Relaxed structures from a DFT study of SiBrCH3 adsorbed on Si-terminated hexagonal MoSi2(10-11)

They can include metastable forms and reference structures, such as a clean host or a free molecule. Learned potentials proposed many of the starting structures, and made any amorphous part.

A slab (BrCH3Mo18Si43), relaxed in rev-vdW-DF2 with the first 27 atoms held:
66
Lattice="10.3614 0 0 -1.1248 10.3002 0 0 0 22.5" pbc="T T F"
Si 4.466 0.665 6
Si 9.451 2.389 6.018
Si 7.545 4.098 6
Si 2.169 5.822 6.018
Si 0.262 7.532 6
Si 5.248 9.255 6.018
Si 1.502 1.751 6.596
Si 4.58 5.184 6.596
Si 7.659 8.617 6.596
Si 7.383 1.099 7.139
Mo 5.476 2.832 7.148
Si 0.1 4.532 7.139
Mo 8.555 6.265 7.148
Si 3.179 7.965 7.139
Mo 1.273 9.699 7.148
Mo 9.818 0.487 7.717
Mo 2.536 3.92 7.717
Mo 5.614 7.354 7.717
Si 3.408 1.566 8.296
Mo 8.417 3.292 8.287
Si 6.487 4.999 8.296
Mo 1.134 6.726 8.287
Si -0.796 8.433 8.296
Mo 4.213 10.159 8.287
Si 0.491 2.657 8.839
Si 3.57 6.09 8.839
Si 6.649 9.524 8.839
Si 1.389 0.371 9.373
Si 6.369 2.101 9.418
Si 4.473 3.802 9.373
Si 9.45 5.527 9.419
Si 7.54 7.252 9.362
Si 2.156 8.967 9.427
Si 8.769 1.474 10.077
Si 1.489 4.911 10.061
Si 4.561 8.341 10.082
Mo 2.343 2.56 10.483
Mo 5.45 5.984 10.509
Mo 8.501 9.422 10.476
Si 4.263 0.824 10.572
Si 7.342 4.274 10.62
Si 0.065 7.7 10.603
Mo 9.778 3.626 11.131
Mo 6.694 0.191 11.172
Mo 2.499 7.052 11.157
Mo 5.24 3.019 11.604
Mo 1.05 9.926 11.612
Mo 8.364 6.509 11.658
Si 3.355 4.696 11.842
Si 6.468 8.154 11.845
Si 0.311 1.291 11.852
Si 7.654 2.376 12.213
Si 0.415 5.789 12.215
Si 3.438 9.295 12.24
Si 8.767 0.046 12.823
Si 3.2 1.737 12.826
Si 4.498 6.957 12.794
Si 9.375 8.671 12.833
Si 1.452 3.464 12.856
Si 5.872 5.013 12.958
Si 7.831 5.931 14.044
Br 8.759 4.114 15.107
H 6.809 7.895 15.178
C 7.425 7.045 15.505
H 8.359 7.435 15.94
H 6.89 6.481 16.282

A slab (BrCH3Mo18Si43), relaxed in rev-vdW-DF2 with the first 27 atoms held:
66
Lattice="10.3614 0 0 -1.1248 10.3002 0 0 0 22.5" pbc="T T F"
Si 4.466 0.665 6
Si 9.451 2.389 6.018
Si 7.545 4.098 6
Si 2.169 5.822 6.018
Si 0.262 7.532 6
Si 5.248 9.255 6.018
Si 1.502 1.751 6.596
Si 4.58 5.184 6.596
Si 7.659 8.617 6.596
Si 7.383 1.099 7.139
Mo 5.476 2.832 7.148
Si 0.1 4.532 7.139
Mo 8.555 6.265 7.148
Si 3.179 7.965 7.139
Mo 1.273 9.699 7.148
Mo 9.818 0.487 7.717
Mo 2.536 3.92 7.717
Mo 5.614 7.354 7.717
Si 3.408 1.566 8.296
Mo 8.417 3.292 8.287
Si 6.487 4.999 8.296
Mo 1.134 6.726 8.287
Si -0.796 8.433 8.296
Mo 4.213 10.159 8.287
Si 0.491 2.657 8.839
Si 3.57 6.09 8.839
Si 6.649 9.524 8.839
Si 1.406 0.356 9.347
Si 6.364 2.104 9.415
Si 4.477 3.803 9.359
Si 9.416 5.554 9.432
Si 7.541 7.237 9.397
Si 2.169 8.958 9.414
Si 1.455 4.911 10.035
Si 8.741 1.492 10.098
Si 4.566 8.328 10.064
Mo 2.332 2.557 10.505
Mo 5.45 5.964 10.519
Mo 8.505 9.446 10.481
Si 4.275 0.812 10.559
Si 0.071 7.698 10.591
Si 7.351 4.255 10.67
Mo 9.808 3.629 11.119
Mo 2.509 7.063 11.14
Mo 6.714 0.163 11.159
Mo 5.204 3.026 11.605
Mo 1.081 9.894 11.595
Si 0.361 1.211 11.706
Mo 8.41 6.527 11.659
Si 3.297 4.712 11.752
Si 6.43 8.101 11.812
Si 0.458 5.834 12.225
Si 3.471 9.298 12.238
Si 7.503 2.325 12.286
Si 3.208 1.691 12.822
Si 4.463 6.981 12.834
Si -0.942 8.661 12.819
Si 1.484 3.48 12.863
Si 7.574 10.251 12.854
Si 5.556 4.953 13.021
Si 9.513 2.322 13.464
Br 7.597 5.612 14.117
C 9.645 2.523 15.337
H 9.787 3.583 15.592
H 0.141 1.948 15.711
H 8.722 2.156 15.808

A slab (BrCH3Mo18Si43), relaxed in rev-vdW-DF2 with the first 27 atoms held:
66
Lattice="10.3614 0 0 -1.1248 10.3002 0 0 0 22.5" pbc="T T F"
Si 4.466 0.665 6
Si 9.451 2.389 6.018
Si 7.545 4.098 6
Si 2.169 5.822 6.018
Si 0.262 7.532 6
Si 5.248 9.255 6.018
Si 1.502 1.751 6.596
Si 4.58 5.184 6.596
Si 7.659 8.617 6.596
Si 7.383 1.099 7.139
Mo 5.476 2.832 7.148
Si 0.1 4.532 7.139
Mo 8.555 6.265 7.148
Si 3.179 7.965 7.139
Mo 1.273 9.699 7.148
Mo 9.818 0.487 7.717
Mo 2.536 3.92 7.717
Mo 5.614 7.354 7.717
Si 3.408 1.566 8.296
Mo 8.417 3.292 8.287
Si 6.487 4.999 8.296
Mo 1.134 6.726 8.287
Si -0.796 8.433 8.296
Mo 4.213 10.159 8.287
Si 0.491 2.657 8.839
Si 3.57 6.09 8.839
Si 6.649 9.524 8.839
Si 1.388 0.372 9.373
Si 6.367 2.102 9.418
Si 4.473 3.804 9.373
Si 9.448 5.524 9.422
Si 7.541 7.255 9.359
Si 2.155 8.967 9.427
Si 8.768 1.476 10.08
Si 1.488 4.912 10.063
Si 4.559 8.34 10.08
Mo 2.34 2.561 10.484
Mo 5.453 5.985 10.508
Mo 8.501 9.425 10.472
Si 4.263 0.825 10.574
Si 7.343 4.276 10.617
Si 0.061 7.703 10.604
Mo 9.774 3.626 11.146
Mo 6.695 0.194 11.173
Mo 2.496 7.052 11.157
Mo 5.24 3.021 11.605
Mo 1.053 9.924 11.61
Mo 8.351 6.518 11.657
Si 0.313 1.286 11.849
Si 3.355 4.695 11.846
Si 6.457 8.163 11.832
Si 7.658 2.379 12.211
Si 0.408 5.796 12.212
Si 3.444 9.287 12.243
Si 8.771 0.043 12.825
Si 3.205 1.732 12.823
Si 4.492 6.949 12.798
Si 9.38 8.675 12.837
Si 1.46 3.461 12.855
Si 5.891 5.025 12.965
Si 7.862 5.952 14.056
H 8.996 3.797 14.615
C 8.727 4.706 15.172
H 9.651 5.163 15.563
Br 7.133 7.495 15.575
H 8.088 4.442 16.027

A slab (BrCH3Mo18Si43), relaxed in rev-vdW-DF2 with the first 27 atoms held:
66
Lattice="10.3614 0 0 -1.1248 10.3002 0 0 0 22.5" pbc="T T F"
Si 4.466 0.665 6
Si 9.451 2.389 6.018
Si 7.545 4.098 6
Si 2.169 5.822 6.018
Si 0.262 7.532 6
Si 5.248 9.255 6.018
Si 1.502 1.751 6.596
Si 4.58 5.184 6.596
Si 7.659 8.617 6.596
Si 7.383 1.099 7.139
Mo 5.476 2.832 7.148
Si 0.1 4.532 7.139
Mo 8.555 6.265 7.148
Si 3.179 7.965 7.139
Mo 1.273 9.699 7.148
Mo 9.818 0.487 7.717
Mo 2.536 3.92 7.717
Mo 5.614 7.354 7.717
Si 3.408 1.566 8.296
Mo 8.417 3.292 8.287
Si 6.487 4.999 8.296
Mo 1.134 6.726 8.287
Si -0.796 8.433 8.296
Mo 4.213 10.159 8.287
Si 0.491 2.657 8.839
Si 3.57 6.09 8.839
Si 6.649 9.524 8.839
Si 1.389 0.368 9.379
Si 6.364 2.117 9.421
Si 4.464 3.808 9.372
Si 9.435 5.523 9.423
Si 7.545 7.24 9.379
Si 2.167 8.973 9.426
Si 8.758 1.48 10.073
Si 1.487 4.906 10.081
Si 4.569 8.342 10.082
Mo 2.338 2.555 10.48
Mo 5.415 5.99 10.476
Si 0.086 7.686 10.521
Si 4.269 0.841 10.581
Si 7.352 4.267 10.585
Mo 8.499 9.416 10.553
Mo 6.672 0.207 11.151
Mo 9.786 3.617 11.207
Mo 2.505 7.051 11.174
Mo 5.26 3.059 11.605
Mo 8.342 6.463 11.606
Mo 1.068 9.902 11.62
Si 0.319 1.268 11.795
Si 3.395 4.71 11.836
Si 6.463 8.135 11.846
Si 0.372 5.873 12.228
Si 3.472 9.278 12.231
Si 7.63 2.426 12.264
Si 8.627 0.155 12.764
Si 3.252 1.731 12.812
Si 1.48 3.429 12.824
Si 6.298 5.171 12.821
Si 4.58 6.891 12.832
Si -0.777 8.423 12.795
Si 8.534 9.493 14.632
H 0.917 0.974 15.198
C 0.263 0.31 15.782
Br 7.221 8.16 15.876
H 9.937 0.921 16.385
H -0.244 10.003 16.461

A slab (BrCH3Mo18Si43), relaxed in rev-vdW-DF2 with the first 27 atoms held:
66
Lattice="10.3614 0 0 -1.1248 10.3002 0 0 0 22.5" pbc="T T F"
Si 4.466 0.665 6
Si 9.451 2.389 6.018
Si 7.545 4.098 6
Si 2.169 5.822 6.018
Si 0.262 7.532 6
Si 5.248 9.255 6.018
Si 1.502 1.751 6.596
Si 4.58 5.184 6.596
Si 7.659 8.617 6.596
Si 7.383 1.099 7.139
Mo 5.476 2.832 7.148
Si 0.1 4.532 7.139
Mo 8.555 6.265 7.148
Si 3.179 7.965 7.139
Mo 1.273 9.699 7.148
Mo 9.818 0.487 7.717
Mo 2.536 3.92 7.717
Mo 5.614 7.354 7.717
Si 3.408 1.566 8.296
Mo 8.417 3.292 8.287
Si 6.487 4.999 8.296
Mo 1.134 6.726 8.287
Si -0.796 8.433 8.296
Mo 4.213 10.159 8.287
Si 0.491 2.657 8.839
Si 3.57 6.09 8.839
Si 6.649 9.524 8.839
Si 1.389 0.361 9.38
Si 6.368 2.11 9.425
Si 4.47 3.809 9.371
Si 9.437 5.541 9.432
Si 7.55 7.241 9.369
Si 2.144 8.961 9.434
Si 8.773 1.482 10.077
Si 1.47 4.931 10.118
Si 4.558 8.355 10.088
Mo 2.342 2.553 10.468
Mo 5.408 5.995 10.488
Mo 8.503 9.423 10.456
Si 4.279 0.845 10.576
Si 7.349 4.279 10.588
Si 0.087 7.654 10.655
Mo 6.714 0.21 11.157
Mo 9.786 3.613 11.166
Mo 2.547 7.058 11.219
Mo 5.264 3.048 11.612
Mo 8.323 6.495 11.608
Mo 1.058 9.909 11.634
Si 0.322 1.266 11.835
Si 3.385 4.667 11.787
Si 6.497 8.179 11.818
Si 7.671 2.421 12.23
Si 3.498 9.347 12.241
Si 0.272 5.752 12.42
Si 8.763 0.047 12.818
Si 3.229 1.736 12.819
Si 1.472 3.424 12.807
Si 6.304 5.17 12.834
Si 4.62 6.95 12.844
Si 9.302 8.607 12.798
Si 2.041 6.588 13.765
H 3.233 4.614 14.845
Br 1.495 8.441 15.05
C 2.696 5.507 15.186
H 1.838 5.2 15.805
H 3.369 6.12 15.802
